Relaxed surfaces of CuAsTe (C2/c)

Miller indices refer to the conventional cell with roughly a = 11.1 Å, b = 4.2 Å, c = 11.5 Å, beta = 105.0°. A slab's termination, or an adsorbate's site, needn't be the most stable one. Unless it was free, the lattice is the bulk crystal's, which may come from another functional.

A (110) slab (12 As, 12 Cu and 12 Te atoms), relaxed in r2SCAN+rVV10:
36
Lattice="5.9448 0 0 3.048 11.5195 0 0 0 24.8459" pbc="T T F"
Te 2.141 7.438 7.044
As 5.776 0.73 7.698
As 5.211 4.944 7.669
Cu 8.187 9.883 7.664
Te 3.371 1.708 8.141
Cu 5.836 7.184 8.312
Cu 3.229 4.156 8.724
Te 5.681 9.706 8.768
As 3.654 6.488 9.001
Te 6.768 3.94 9.589
As 3.325 10.624 9.618
Cu 0.921 1.393 9.708
Cu 6.732 9.751 11.143
Te 6.654 7.193 11.168
As 4.242 0.546 11.519
As 3.743 4.603 11.738
Te 1.795 1.374 12.114
Cu 4.308 6.884 12.227
Cu 1.629 3.867 12.619
Te 4.143 9.377 12.732
As 2.194 6.148 13.108
As 7.64 10.205 13.327
Cu 5.15 1 13.703
Te 5.228 3.558 13.678
Cu 5.016 9.358 15.138
As 2.612 0.128 15.228
Te 5.114 6.811 15.257
As 2.283 4.264 15.845
Te 6.201 1.045 16.077
Cu 2.708 6.596 16.122
Cu 6.046 3.567 16.534
Te 2.566 9.043 16.705
As 6.106 10.022 17.148
Cu 3.695 0.869 17.181
As 6.672 5.807 17.177
Te 3.797 3.313 17.802

A (112) slab (16 As, 16 Cu and 16 Te atoms), relaxed in r2SCAN+rVV10:
48
Lattice="5.9448 0 0 0.1587 14.6194 0 0 0 26.1499" pbc="T T F"
As 5.111 14.427 7.569
Te 1.357 5.881 7.68
Te 0.871 12.422 7.896
As 4.645 8.668 8.113
Te 2.244 2.295 8.22
Cu 3.15 13.316 8.499
As 4.954 6.316 8.609
Cu 5.904 1.452 9.069
Cu 0.257 10.267 9.091
Te 2.331 8.804 9.43
Cu 2.243 4.447 9.621
As 3.758 0.656 9.673
Cu 5.485 7.946 10.293
As 3.901 11.972 10.53
Te 5.655 3.342 10.801
As 2.854 6.103 11.243
Cu 2.003 10.702 11.165
Te 0.903 14.526 11.442
Te 5.504 10.12 11.646
As 3.154 3.584 11.696
Cu 4.428 13.807 12.033
Te 0.412 6.497 12.204
As 2.39 12.628 12.558
Cu 0.896 2.124 12.771
Cu 3.687 5.281 13.379
As 2.352 9.396 13.592
Te 4.172 0.909 13.946
Cu 0.314 8.218 14.117
As 1.43 3.822 14.454
Te 5.183 11.904 14.504
Te 3.839 7.499 14.708
As 1.73 1.302 14.907
Cu 2.739 11.323 14.985
Te 4.873 4.064 15.349
As 0.841 10.053 15.619
Cu 5.202 14.078 15.857
Cu 2.34 2.958 16.529
As 0.825 6.749 16.476
Te 2.411 13.221 16.72
Cu 4.624 5.953 17.081
Cu 4.485 11.758 17.059
As 5.574 1.089 17.54
Cu 1.592 8.709 17.651
Te 2.339 5.111 17.93
As 6.042 13.357 18.036
Te 3.871 9.603 18.254
Te 3.226 1.525 18.47
As 5.576 7.598 18.581

A (111) slab (12 As, 12 Cu and 12 Te atoms), relaxed in r2SCAN+rVV10 with the first 14 atoms held:
36
Lattice="5.9448 0 0 -1.3691 12.5452 0 0 0 25.9322" pbc="T T F"
Cu -0.107 6.981 10.877
Te 0.787 3.319 11.275
As 3.731 6.011 11.529
As 2.874 12.101 11.939
Te -0.266 9.203 12.152
Te 1.786 0.113 12.768
As 3.222 9.76 12.98
As 3.734 3.305 13.39
Te 0.733 5.996 13.645
Cu 1.627 2.334 14.043
Cu 3.777 11.799 14.153
Cu 0.791 8.447 14.403
Cu 4.31 5.367 14.513
Te 5.204 1.705 14.911
As -0.084 0.91 8.36
Te 0.958 10.343 8.399
Te 3.385 1.895 8.963
Cu 2.628 11.983 9.188
As -1.054 11.39 9.686
As 5.208 4.929 9.774
Te 2.235 7.488 9.891
Cu 1.073 0.962 10.448
Cu 3.263 3.804 10.689
Cu 2.233 9.945 10.752
As 2.237 4.404 15.195
As 1.314 10.55 15.323
Te 4.125 7.57 15.806
Te -1.086 11.035 16.383
As 1.726 8.313 16.574
As 2.284 1.393 16.894
Cu 2.369 10.494 17.428
Te 5.386 4.517 17.525
Cu 0.128 0.751 17.608
Cu 3.063 3.552 17.559
Te 3.811 0.14 18.681
As 1.006 2.739 18.661
